Relaxed structures from a DFT study of an adlayer of CH3O on Ir(211)

They can include metastable forms and reference structures, such as a clean host or a free molecule. Learned potentials proposed many of the starting structures, and made any amorphous part.

A slab (CH3Ir72O), relaxed in rev-vdW-DF2 with the first 36 atoms held:
77
Lattice="10.5678 0 0 -2.1136 10.3543 0 0 0 27.5" pbc="T T F"
Ir 9.511 0.863 6
Ir 7.397 2.589 6
Ir 5.284 4.314 6
Ir 3.17 6.04 6
Ir 1.057 7.766 6
Ir -1.057 9.492 6
Ir 3.523 0 6.788
Ir 1.409 1.726 6.788
Ir -0.705 3.451 6.788
Ir 7.75 5.177 6.788
Ir 5.636 6.903 6.788
Ir 3.523 8.629 6.788
Ir 5.988 0.863 7.575
Ir 3.875 2.589 7.575
Ir 1.761 4.314 7.575
Ir -0.352 6.04 7.575
Ir 8.102 7.766 7.575
Ir 5.988 9.492 7.575
Ir 0 0 8.363
Ir 8.454 1.726 8.363
Ir 6.341 3.451 8.363
Ir 4.227 5.177 8.363
Ir 2.114 6.903 8.363
Ir 0 8.629 8.363
Ir 2.466 0.863 9.151
Ir 0.352 2.589 9.151
Ir 8.806 4.314 9.151
Ir 6.693 6.04 9.151
Ir 4.579 7.766 9.151
Ir 2.466 9.492 9.151
Ir 7.045 0 9.938
Ir 4.932 1.726 9.938
Ir 2.818 3.451 9.938
Ir 0.705 5.177 9.938
Ir -1.409 6.903 9.938
Ir 7.045 8.629 9.938
Ir 9.494 0.844 10.718
Ir 7.386 2.564 10.717
Ir 5.271 4.298 10.716
Ir 3.149 6.024 10.717
Ir 1.041 7.745 10.718
Ir -1.072 9.473 10.719
Ir 1.387 1.701 11.455
Ir 9.846 3.427 11.454
Ir 7.728 5.149 11.458
Ir 5.613 6.876 11.458
Ir 3.502 8.607 11.455
Ir 1.389 10.328 11.455
Ir 3.878 2.592 12.244
Ir 5.975 0.887 12.285
Ir 1.788 4.306 12.285
Ir -0.341 6.043 12.257
Ir 8.108 7.774 12.258
Ir 5.989 9.503 12.257
Ir 8.462 1.73 13.149
Ir 6.343 3.452 13.133
Ir 4.227 5.179 13.134
Ir 2.117 6.912 13.149
Ir 10.564 0.001 13.151
Ir 0.002 8.626 13.151
Ir 2.435 0.825 13.768
Ir 0.347 2.574 13.775
Ir 8.793 4.305 13.777
Ir 6.69 6.036 13.779
Ir 4.573 7.751 13.777
Ir 2.453 9.484 13.775
Ir 4.909 1.65 14.542
Ir 2.749 3.414 14.541
Ir 0.638 5.104 14.502
Ir 9.11 6.826 14.502
Ir 6.979 8.565 14.502
Ir 4.873 10.275 14.502
O 4.019 2.765 16.067
H 5.357 4.382 16.245
C 4.777 3.689 16.874
H 5.457 3.103 17.509
H 4.069 4.255 17.497

A slab (CH3Ir72O), relaxed in rev-vdW-DF2 with the first 36 atoms held:
77
Lattice="10.5678 0 0 -2.1136 10.3543 0 0 0 27.5" pbc="T T F"
Ir 9.511 0.863 6
Ir 7.397 2.589 6
Ir 5.284 4.314 6
Ir 3.17 6.04 6
Ir 1.057 7.766 6
Ir -1.057 9.492 6
Ir 3.523 0 6.788
Ir 1.409 1.726 6.788
Ir -0.705 3.451 6.788
Ir 7.75 5.177 6.788
Ir 5.636 6.903 6.788
Ir 3.523 8.629 6.788
Ir 5.988 0.863 7.575
Ir 3.875 2.589 7.575
Ir 1.761 4.314 7.575
Ir -0.352 6.04 7.575
Ir 8.102 7.766 7.575
Ir 5.988 9.492 7.575
Ir 0 0 8.363
Ir 8.454 1.726 8.363
Ir 6.341 3.451 8.363
Ir 4.227 5.177 8.363
Ir 2.114 6.903 8.363
Ir 0 8.629 8.363
Ir 2.466 0.863 9.151
Ir 0.352 2.589 9.151
Ir 8.806 4.314 9.151
Ir 6.693 6.04 9.151
Ir 4.579 7.766 9.151
Ir 2.466 9.492 9.151
Ir 7.045 0 9.938
Ir 4.932 1.726 9.938
Ir 2.818 3.451 9.938
Ir 0.705 5.177 9.938
Ir -1.409 6.903 9.938
Ir 7.045 8.629 9.938
Ir 9.499 0.839 10.718
Ir 7.385 2.573 10.716
Ir 5.263 4.298 10.718
Ir 3.155 6.018 10.719
Ir 1.042 7.747 10.719
Ir -1.075 9.473 10.719
Ir 1.393 1.702 11.454
Ir 9.843 3.424 11.459
Ir 7.727 5.152 11.459
Ir 5.616 6.882 11.454
Ir 3.503 8.603 11.453
Ir 1.388 10.33 11.453
Ir 5.994 0.869 12.25
Ir 3.903 2.578 12.286
Ir 1.775 4.317 12.257
Ir -0.346 6.048 12.258
Ir 8.102 7.779 12.257
Ir 5.973 9.517 12.286
Ir 0.009 0.007 13.15
Ir 8.456 1.727 13.131
Ir 6.341 3.453 13.131
Ir 4.232 5.187 13.15
Ir 2.115 6.9 13.154
Ir -0.004 8.629 13.154
Ir 2.458 0.85 13.773
Ir 0.338 2.582 13.778
Ir 8.804 4.311 13.781
Ir 6.689 6.025 13.778
Ir 4.568 7.756 13.773
Ir 2.433 9.451 13.763
Ir 2.755 3.377 14.502
Ir 0.657 5.102 14.501
Ir 9.094 6.841 14.501
Ir 6.985 8.552 14.502
Ir 4.857 1.681 14.553
Ir 4.903 10.272 14.553
O 6.079 0.973 16.089
H 2.748 9.833 16.929
C 5.53 0.298 17.236
H 4.97 1.036 17.829
H 4.253 10.252 17.827

A slab (CH3Ir72O), relaxed in rev-vdW-DF2 with the first 36 atoms held:
77
Lattice="10.5678 0 0 -2.1136 10.3543 0 0 0 27.5" pbc="T T F"
Ir 9.511 0.863 6
Ir 7.397 2.589 6
Ir 5.284 4.314 6
Ir 3.17 6.04 6
Ir 1.057 7.766 6
Ir -1.057 9.492 6
Ir 3.523 0 6.788
Ir 1.409 1.726 6.788
Ir -0.705 3.451 6.788
Ir 7.75 5.177 6.788
Ir 5.636 6.903 6.788
Ir 3.523 8.629 6.788
Ir 5.988 0.863 7.575
Ir 3.875 2.589 7.575
Ir 1.761 4.314 7.575
Ir -0.352 6.04 7.575
Ir 8.102 7.766 7.575
Ir 5.988 9.492 7.575
Ir 0 0 8.363
Ir 8.454 1.726 8.363
Ir 6.341 3.451 8.363
Ir 4.227 5.177 8.363
Ir 2.114 6.903 8.363
Ir 0 8.629 8.363
Ir 2.466 0.863 9.151
Ir 0.352 2.589 9.151
Ir 8.806 4.314 9.151
Ir 6.693 6.04 9.151
Ir 4.579 7.766 9.151
Ir 2.466 9.492 9.151
Ir 7.045 0 9.938
Ir 4.932 1.726 9.938
Ir 2.818 3.451 9.938
Ir 0.705 5.177 9.938
Ir -1.409 6.903 9.938
Ir 7.045 8.629 9.938
Ir 9.489 0.847 10.717
Ir 7.382 2.568 10.718
Ir 5.269 4.296 10.719
Ir 3.153 6.021 10.718
Ir 1.046 7.741 10.717
Ir -1.07 9.475 10.717
Ir 1.386 1.699 11.458
Ir 9.843 3.43 11.454
Ir 7.73 5.151 11.455
Ir 5.614 6.878 11.455
Ir 3.506 8.604 11.454
Ir 1.388 10.326 11.458
Ir 8.105 7.769 12.244
Ir 6 0.866 12.257
Ir 3.881 2.597 12.258
Ir 1.762 4.327 12.257
Ir -0.366 6.065 12.285
Ir 6.015 9.483 12.285
Ir 0 0.002 13.133
Ir 8.457 1.734 13.149
Ir 2.121 6.908 13.149
Ir 0.002 8.629 13.133
Ir 6.342 3.448 13.151
Ir 4.224 5.178 13.151
Ir 2.463 0.859 13.779
Ir 0.345 2.574 13.776
Ir 8.793 4.307 13.775
Ir 6.662 6.002 13.768
Ir 4.575 7.751 13.775
Ir 2.453 9.482 13.776
Ir 4.883 1.649 14.502
Ir 2.752 3.389 14.502
Ir 0.646 5.097 14.502
Ir 9.135 6.826 14.542
Ir 6.975 8.59 14.543
Ir 4.865 10.281 14.502
O 8.254 7.953 16.064
H -0.996 9.586 16.227
C -1.557 8.884 16.864
H -0.86 8.305 17.488
H 8.303 9.437 17.498

A slab (CH3Ir72O), relaxed in rev-vdW-DF2 with the first 36 atoms held:
77
Lattice="10.5678 0 0 -2.1136 10.3543 0 0 0 27.5" pbc="T T F"
Ir 9.511 0.863 6
Ir 7.397 2.589 6
Ir 5.284 4.314 6
Ir 3.17 6.04 6
Ir 1.057 7.766 6
Ir -1.057 9.492 6
Ir 3.523 0 6.788
Ir 1.409 1.726 6.788
Ir -0.705 3.451 6.788
Ir 7.75 5.177 6.788
Ir 5.636 6.903 6.788
Ir 3.523 8.629 6.788
Ir 5.988 0.863 7.575
Ir 3.875 2.589 7.575
Ir 1.761 4.314 7.575
Ir -0.352 6.04 7.575
Ir 8.102 7.766 7.575
Ir 5.988 9.492 7.575
Ir 0 0 8.363
Ir 8.454 1.726 8.363
Ir 6.341 3.451 8.363
Ir 4.227 5.177 8.363
Ir 2.114 6.903 8.363
Ir 0 8.629 8.363
Ir 2.466 0.863 9.151
Ir 0.352 2.589 9.151
Ir 8.806 4.314 9.151
Ir 6.693 6.04 9.151
Ir 4.579 7.766 9.151
Ir 2.466 9.492 9.151
Ir 7.045 0 9.938
Ir 4.932 1.726 9.938
Ir 2.818 3.451 9.938
Ir 0.705 5.177 9.938
Ir -1.409 6.903 9.938
Ir 7.045 8.629 9.938
Ir 9.492 0.844 10.719
Ir 7.386 2.564 10.718
Ir 5.271 4.299 10.716
Ir 3.149 6.024 10.718
Ir 1.042 7.744 10.719
Ir -1.072 9.473 10.719
Ir 1.388 1.701 11.453
Ir 9.847 3.427 11.454
Ir 7.729 5.15 11.459
Ir 5.613 6.877 11.459
Ir 3.502 8.608 11.454
Ir 1.389 10.329 11.453
Ir 3.88 2.595 12.25
Ir 5.973 0.888 12.286
Ir 1.789 4.304 12.286
Ir -0.339 6.042 12.257
Ir 8.108 7.774 12.258
Ir 5.988 9.505 12.257
Ir 8.463 1.732 13.15
Ir 6.343 3.453 13.131
Ir 4.228 5.179 13.131
Ir 2.118 6.913 13.15
Ir 10.564 0.001 13.154
Ir 0.001 8.625 13.154
Ir 2.433 0.822 13.763
Ir 0.345 2.576 13.773
Ir 8.792 4.308 13.778
Ir 6.69 6.037 13.781
Ir 4.576 7.751 13.778
Ir 2.454 9.482 13.773
Ir 0.641 5.103 14.502
Ir 9.111 6.827 14.501
Ir 6.981 8.567 14.501
Ir 4.871 10.278 14.502
Ir 4.902 1.644 14.553
Ir 2.743 3.407 14.553
O 3.966 2.702 16.089
H 2.748 1.21 16.932
C 3.416 2.031 17.238
H 4.251 1.632 17.831
H 2.854 2.77 17.827

A slab (CH3Ir72O), relaxed in rev-vdW-DF2 with the first 36 atoms held:
77
Lattice="10.5678 0 0 -2.1136 10.3543 0 0 0 27.5" pbc="T T F"
Ir 9.511 0.863 6
Ir 7.397 2.589 6
Ir 5.284 4.314 6
Ir 3.17 6.04 6
Ir 1.057 7.766 6
Ir -1.057 9.492 6
Ir 3.523 0 6.788
Ir 1.409 1.726 6.788
Ir -0.705 3.451 6.788
Ir 7.75 5.177 6.788
Ir 5.636 6.903 6.788
Ir 3.523 8.629 6.788
Ir 5.988 0.863 7.575
Ir 3.875 2.589 7.575
Ir 1.761 4.314 7.575
Ir -0.352 6.04 7.575
Ir 8.102 7.766 7.575
Ir 5.988 9.492 7.575
Ir 0 0 8.363
Ir 8.454 1.726 8.363
Ir 6.341 3.451 8.363
Ir 4.227 5.177 8.363
Ir 2.114 6.903 8.363
Ir 0 8.629 8.363
Ir 2.466 0.863 9.151
Ir 0.352 2.589 9.151
Ir 8.806 4.314 9.151
Ir 6.693 6.04 9.151
Ir 4.579 7.766 9.151
Ir 2.466 9.492 9.151
Ir 7.045 0 9.938
Ir 4.932 1.726 9.938
Ir 2.818 3.451 9.938
Ir 0.705 5.177 9.938
Ir -1.409 6.903 9.938
Ir 7.045 8.629 9.938
Ir 9.496 0.841 10.719
Ir 7.383 2.57 10.719
Ir 5.265 4.295 10.719
Ir 3.159 6.016 10.718
Ir 1.044 7.75 10.717
Ir -1.078 9.475 10.718
Ir 1.389 1.705 11.454
Ir 9.843 3.426 11.453
Ir 7.729 5.153 11.453
Ir 5.62 6.879 11.454
Ir 3.502 8.601 11.459
Ir 1.386 10.329 11.459
Ir -0.347 6.046 12.25
Ir 5.995 0.871 12.258
Ir 3.874 2.602 12.257
Ir 1.745 4.34 12.286
Ir 8.13 7.755 12.286
Ir 6.002 9.494 12.258
Ir 0.004 0.01 13.15
Ir 4.236 5.184 13.15
Ir 2.116 6.904 13.13
Ir 0 8.63 13.131
Ir 8.456 1.722 13.153
Ir 6.337 3.452 13.153
Ir 2.462 0.848 13.778
Ir 0.341 2.578 13.773
Ir 8.773 4.274 13.763
Ir 6.686 6.027 13.773
Ir 4.565 7.759 13.778
Ir 2.463 9.488 13.781
Ir 4.867 1.663 14.501
Ir 2.758 3.374 14.502
Ir 6.982 8.554 14.502
Ir 4.884 10.279 14.501
Ir 0.676 5.095 14.553
Ir 9.084 6.858 14.553
O -0.261 6.151 16.088
H 9.085 4.66 16.925
C -0.812 5.476 17.235
H 0.024 5.074 17.824
H 9.197 6.214 17.829

A slab (C2H6Ir72O2), relaxed in rev-vdW-DF2 with the first 36 atoms held:
82
Lattice="10.5678 0 0 -2.1136 10.3543 0 0 0 27.5" pbc="T T F"
Ir 9.511 0.863 6
Ir 7.397 2.589 6
Ir 5.284 4.314 6
Ir 3.17 6.04 6
Ir 1.057 7.766 6
Ir -1.057 9.492 6
Ir 3.523 0 6.788
Ir 1.409 1.726 6.788
Ir -0.705 3.451 6.788
Ir 7.75 5.177 6.788
Ir 5.636 6.903 6.788
Ir 3.523 8.629 6.788
Ir 5.988 0.863 7.575
Ir 3.875 2.589 7.575
Ir 1.761 4.314 7.575
Ir -0.352 6.04 7.575
Ir 8.102 7.766 7.575
Ir 5.988 9.492 7.575
Ir 0 0 8.363
Ir 8.454 1.726 8.363
Ir 6.341 3.451 8.363
Ir 4.227 5.177 8.363
Ir 2.114 6.903 8.363
Ir 0 8.629 8.363
Ir 2.466 0.863 9.151
Ir 0.352 2.589 9.151
Ir 8.806 4.314 9.151
Ir 6.693 6.04 9.151
Ir 4.579 7.766 9.151
Ir 2.466 9.492 9.151
Ir 7.045 0 9.938
Ir 4.932 1.726 9.938
Ir 2.818 3.451 9.938
Ir 0.705 5.177 9.938
Ir -1.409 6.903 9.938
Ir 7.045 8.629 9.938
Ir 9.487 0.846 10.716
Ir 7.386 2.562 10.716
Ir 5.27 4.297 10.717
Ir 3.147 6.023 10.716
Ir 1.045 7.739 10.716
Ir -1.071 9.475 10.716
Ir 1.387 1.701 11.459
Ir 9.848 3.432 11.453
Ir 7.73 5.151 11.459
Ir 5.614 6.878 11.459
Ir 3.507 8.609 11.453
Ir 1.39 10.328 11.459
Ir 5.98 0.888 12.283
Ir 3.879 2.594 12.251
Ir 1.788 4.311 12.283
Ir -0.361 6.065 12.284
Ir 8.106 7.771 12.25
Ir 6.015 9.488 12.284
Ir -0.001 0.006 13.137
Ir 8.466 1.74 13.147
Ir 6.347 3.451 13.137
Ir 4.226 5.183 13.137
Ir 2.125 6.917 13.146
Ir 0.006 8.628 13.137
Ir 2.443 0.835 13.769
Ir 0.35 2.574 13.774
Ir 8.792 4.31 13.774
Ir 6.671 6.013 13.77
Ir 4.578 7.751 13.774
Ir 2.452 9.487 13.774
Ir 0.64 5.098 14.504
Ir 4.867 10.275 14.504
Ir 4.932 1.641 14.551
Ir 2.735 3.435 14.551
Ir 9.158 6.82 14.55
Ir 6.964 8.612 14.55
O 8.277 7.978 16.049
O 4.039 2.789 16.05
H 5.366 4.416 16.208
H -0.963 9.605 16.18
C 4.8 3.719 16.846
C -1.522 8.915 16.831
H 5.494 3.139 17.472
H 4.095 4.28 17.477
H -0.823 8.34 17.455
H 8.347 9.481 17.464

A slab (C2H6Ir72O2), relaxed in rev-vdW-DF2 with the first 36 atoms held:
82
Lattice="10.5678 0 0 -2.1136 10.3543 0 0 0 27.5" pbc="T T F"
Ir 9.511 0.863 6
Ir 7.397 2.589 6
Ir 5.284 4.314 6
Ir 3.17 6.04 6
Ir 1.057 7.766 6
Ir -1.057 9.492 6
Ir 3.523 0 6.788
Ir 1.409 1.726 6.788
Ir -0.705 3.451 6.788
Ir 7.75 5.177 6.788
Ir 5.636 6.903 6.788
Ir 3.523 8.629 6.788
Ir 5.988 0.863 7.575
Ir 3.875 2.589 7.575
Ir 1.761 4.314 7.575
Ir -0.352 6.04 7.575
Ir 8.102 7.766 7.575
Ir 5.988 9.492 7.575
Ir 0 0 8.363
Ir 8.454 1.726 8.363
Ir 6.341 3.451 8.363
Ir 4.227 5.177 8.363
Ir 2.114 6.903 8.363
Ir 0 8.629 8.363
Ir 2.466 0.863 9.151
Ir 0.352 2.589 9.151
Ir 8.806 4.314 9.151
Ir 6.693 6.04 9.151
Ir 4.579 7.766 9.151
Ir 2.466 9.492 9.151
Ir 7.045 0 9.938
Ir 4.932 1.726 9.938
Ir 2.818 3.451 9.938
Ir 0.705 5.177 9.938
Ir -1.409 6.903 9.938
Ir 7.045 8.629 9.938
Ir 9.498 0.847 10.716
Ir 7.374 2.571 10.717
Ir 5.272 4.287 10.716
Ir 3.157 6.023 10.716
Ir 1.032 7.749 10.716
Ir -1.069 9.465 10.717
Ir 1.39 1.7 11.46
Ir 9.842 3.428 11.46
Ir 7.734 5.158 11.454
Ir 5.617 6.877 11.457
Ir 3.501 8.605 11.457
Ir 1.393 10.335 11.454
Ir 6.015 0.858 12.282
Ir 3.868 2.614 12.285
Ir 1.766 4.32 12.25
Ir -0.326 6.038 12.285
Ir 8.092 7.79 12.282
Ir 5.995 9.499 12.256
Ir 0.005 0 13.134
Ir 8.454 1.731 13.134
Ir 6.353 3.467 13.147
Ir 4.233 5.178 13.139
Ir 2.113 6.909 13.139
Ir 0.013 8.644 13.147
Ir 2.452 0.861 13.775
Ir 0.33 2.561 13.771
Ir 8.808 4.301 13.775
Ir 6.682 6.035 13.773
Ir 4.555 7.737 13.767
Ir 2.463 9.48 13.773
Ir 4.871 1.646 14.504
Ir 2.816 3.369 14.549
Ir 0.624 5.158 14.549
Ir 9.093 6.827 14.504
Ir 7.041 8.54 14.561
Ir 4.846 10.332 14.561
O 1.921 4.51 16.057
O 6.113 9.644 16.07
H 3.248 6.134 16.201
C 2.683 5.442 16.847
H 4.917 8.179 16.982
C 5.593 9.007 17.249
H 3.378 4.865 17.475
H 1.98 6.007 17.476
H 6.442 8.621 17.832
H 5.045 9.761 17.833

A slab (C2H6Ir72O2), relaxed in rev-vdW-DF2 with the first 36 atoms held:
82
Lattice="10.5678 0 0 -2.1136 10.3543 0 0 0 27.5" pbc="T T F"
Ir 9.511 0.863 6
Ir 7.397 2.589 6
Ir 5.284 4.314 6
Ir 3.17 6.04 6
Ir 1.057 7.766 6
Ir -1.057 9.492 6
Ir 3.523 0 6.788
Ir 1.409 1.726 6.788
Ir -0.705 3.451 6.788
Ir 7.75 5.177 6.788
Ir 5.636 6.903 6.788
Ir 3.523 8.629 6.788
Ir 5.988 0.863 7.575
Ir 3.875 2.589 7.575
Ir 1.761 4.314 7.575
Ir -0.352 6.04 7.575
Ir 8.102 7.766 7.575
Ir 5.988 9.492 7.575
Ir 0 0 8.363
Ir 8.454 1.726 8.363
Ir 6.341 3.451 8.363
Ir 4.227 5.177 8.363
Ir 2.114 6.903 8.363
Ir 0 8.629 8.363
Ir 2.466 0.863 9.151
Ir 0.352 2.589 9.151
Ir 8.806 4.314 9.151
Ir 6.693 6.04 9.151
Ir 4.579 7.766 9.151
Ir 2.466 9.492 9.151
Ir 7.045 0 9.938
Ir 4.932 1.726 9.938
Ir 2.818 3.451 9.938
Ir 0.705 5.177 9.938
Ir -1.409 6.903 9.938
Ir 7.045 8.629 9.938
Ir 9.5 0.839 10.717
Ir 7.383 2.571 10.716
Ir 5.266 4.293 10.714
Ir 3.156 6.022 10.716
Ir 1.035 7.75 10.717
Ir -1.074 9.47 10.718
Ir 1.395 1.702 11.456
Ir 9.843 3.426 11.458
Ir 7.731 5.153 11.458
Ir 5.616 6.88 11.458
Ir 3.502 8.603 11.458
Ir 1.389 10.336 11.456
Ir 5.986 0.874 12.247
Ir 1.772 4.314 12.247
Ir 3.885 2.601 12.317
Ir -0.324 6.035 12.288
Ir 8.11 7.776 12.257
Ir 5.978 9.518 12.288
Ir 8.455 1.729 13.136
Ir 6.349 3.459 13.133
Ir 4.233 5.187 13.133
Ir 2.116 6.904 13.136
Ir 0.01 0.003 13.151
Ir 0.001 8.639 13.152
Ir 2.461 0.857 13.773
Ir 0.321 2.556 13.768
Ir 8.807 4.31 13.776
Ir 6.684 6.029 13.775
Ir 4.575 7.766 13.776
Ir 2.441 9.454 13.768
Ir 0.642 5.135 14.541
Ir 9.088 6.843 14.504
Ir 7.001 8.547 14.505
Ir 4.903 10.284 14.541
Ir 4.866 1.685 14.55
Ir 2.791 3.379 14.55
O 6.145 1.054 16.076
O 1.917 4.505 16.076
H 7.468 2.688 16.213
H 3.248 6.131 16.214
C 6.911 1.99 16.859
C 2.681 5.442 16.86
H 7.614 1.416 17.481
H 6.21 2.549 17.498
H 3.373 4.866 17.493
H 1.978 6.011 17.488

A slab (C2H6Ir72O2), relaxed in rev-vdW-DF2 with the first 36 atoms held:
82
Lattice="10.5678 0 0 -2.1136 10.3543 0 0 0 27.5" pbc="T T F"
Ir 9.511 0.863 6
Ir 7.397 2.589 6
Ir 5.284 4.314 6
Ir 3.17 6.04 6
Ir 1.057 7.766 6
Ir -1.057 9.492 6
Ir 3.523 0 6.788
Ir 1.409 1.726 6.788
Ir -0.705 3.451 6.788
Ir 7.75 5.177 6.788
Ir 5.636 6.903 6.788
Ir 3.523 8.629 6.788
Ir 5.988 0.863 7.575
Ir 3.875 2.589 7.575
Ir 1.761 4.314 7.575
Ir -0.352 6.04 7.575
Ir 8.102 7.766 7.575
Ir 5.988 9.492 7.575
Ir 0 0 8.363
Ir 8.454 1.726 8.363
Ir 6.341 3.451 8.363
Ir 4.227 5.177 8.363
Ir 2.114 6.903 8.363
Ir 0 8.629 8.363
Ir 2.466 0.863 9.151
Ir 0.352 2.589 9.151
Ir 8.806 4.314 9.151
Ir 6.693 6.04 9.151
Ir 4.579 7.766 9.151
Ir 2.466 9.492 9.151
Ir 7.045 0 9.938
Ir 4.932 1.726 9.938
Ir 2.818 3.451 9.938
Ir 0.705 5.177 9.938
Ir -1.409 6.903 9.938
Ir 7.045 8.629 9.938
Ir 9.492 0.842 10.719
Ir 7.386 2.564 10.717
Ir 5.269 4.298 10.716
Ir 3.153 6.018 10.715
Ir 1.044 7.746 10.716
Ir -1.078 9.476 10.717
Ir 1.389 1.708 11.454
Ir 9.849 3.428 11.456
Ir 7.73 5.153 11.459
Ir 5.619 6.879 11.459
Ir 3.503 8.606 11.458
Ir 1.389 10.329 11.456
Ir -0.339 6.039 12.248
Ir 5.976 0.89 12.288
Ir 3.874 2.602 12.252
Ir 1.772 4.324 12.32
Ir 8.13 7.76 12.288
Ir 5.995 9.503 12.259
Ir 6.341 3.455 13.133
Ir 4.237 5.184 13.131
Ir 2.12 6.915 13.135
Ir 0.002 8.63 13.138
Ir 0.001 0.011 13.155
Ir 8.466 1.731 13.153
Ir 2.438 0.823 13.764
Ir 0.344 2.582 13.772
Ir 8.773 4.285 13.769
Ir 6.693 6.036 13.778
Ir 4.573 7.753 13.777
Ir 2.463 9.489 13.775
Ir 4.897 1.654 14.549
Ir 0.678 5.106 14.548
Ir 9.099 6.86 14.54
Ir 6.976 8.569 14.504
Ir 4.885 10.275 14.504
Ir 2.75 3.401 14.559
O 3.969 2.702 16.105
O -0.202 6.226 16.082
H 1.131 7.849 16.225
H 2.739 1.197 16.906
C 0.56 7.16 16.868
C 3.409 2.009 17.233
H 1.251 6.585 17.503
H -0.144 7.728 17.494
H 4.238 1.594 17.826
H 2.843 2.736 17.835

A slab (C4H12Ir72O4), relaxed in rev-vdW-DF2 with the first 36 atoms held:
92
Lattice="10.5678 0 0 -2.1136 10.3543 0 0 0 27.5" pbc="T T F"
Ir 9.511 0.863 6
Ir 7.397 2.589 6
Ir 5.284 4.314 6
Ir 3.17 6.04 6
Ir 1.057 7.766 6
Ir -1.057 9.492 6
Ir 3.523 0 6.788
Ir 1.409 1.726 6.788
Ir -0.705 3.451 6.788
Ir 7.75 5.177 6.788
Ir 5.636 6.903 6.788
Ir 3.523 8.629 6.788
Ir 5.988 0.863 7.575
Ir 3.875 2.589 7.575
Ir 1.761 4.314 7.575
Ir -0.352 6.04 7.575
Ir 8.102 7.766 7.575
Ir 5.988 9.492 7.575
Ir 0 0 8.363
Ir 8.454 1.726 8.363
Ir 6.341 3.451 8.363
Ir 4.227 5.177 8.363
Ir 2.114 6.903 8.363
Ir 0 8.629 8.363
Ir 2.466 0.863 9.151
Ir 0.352 2.589 9.151
Ir 8.806 4.314 9.151
Ir 6.693 6.04 9.151
Ir 4.579 7.766 9.151
Ir 2.466 9.492 9.151
Ir 7.045 0 9.938
Ir 4.932 1.726 9.938
Ir 2.818 3.451 9.938
Ir 0.705 5.177 9.938
Ir -1.409 6.903 9.938
Ir 7.045 8.629 9.938
Ir 9.49 0.848 10.712
Ir 7.378 2.564 10.714
Ir 5.273 4.291 10.712
Ir 3.152 6.023 10.713
Ir 1.036 7.74 10.708
Ir -1.07 9.47 10.713
Ir 1.391 1.705 11.46
Ir 9.85 3.434 11.456
Ir 7.736 5.161 11.456
Ir 5.619 6.881 11.46
Ir 3.509 8.611 11.452
Ir 1.395 10.337 11.452
Ir 6.003 0.88 12.31
Ir 3.876 2.61 12.292
Ir 1.783 4.312 12.292
Ir -0.338 6.057 12.304
Ir 8.096 7.787 12.292
Ir 6.009 9.496 12.292
Ir 0.008 0.012 13.128
Ir 8.468 1.747 13.134
Ir 6.359 3.469 13.134
Ir 4.238 5.188 13.129
Ir 2.123 6.922 13.13
Ir 0.017 8.641 13.13
Ir 2.441 0.837 13.76
Ir 0.338 2.562 13.769
Ir 8.803 4.311 13.763
Ir 6.67 6.021 13.77
Ir 4.56 7.736 13.761
Ir 2.456 9.479 13.759
Ir 4.933 1.631 14.556
Ir 2.801 3.414 14.589
Ir 0.618 5.173 14.554
Ir 9.173 6.817 14.554
Ir 7.012 8.604 14.589
Ir 4.838 10.337 14.556
O 4.062 2.638 16.145
O 1.855 4.605 16.107
H 3.093 6.307 16.129
O 8.37 7.918 16.106
H -0.775 9.469 16.122
O 6.001 9.686 16.144
H 2.869 1.044 16.822
C 2.662 5.56 16.815
H 4.677 8.202 16.827
C -1.422 8.901 16.811
C 3.423 1.916 17.207
C 5.424 8.918 17.209
H 3.476 5.018 17.322
H 8.453 9.594 17.315
H 2.019 6.06 17.556
H -0.804 8.372 17.554
H 2.724 2.594 17.722
H 6.228 8.366 17.721
H 4.205 1.58 17.906
H 4.942 9.618 17.909
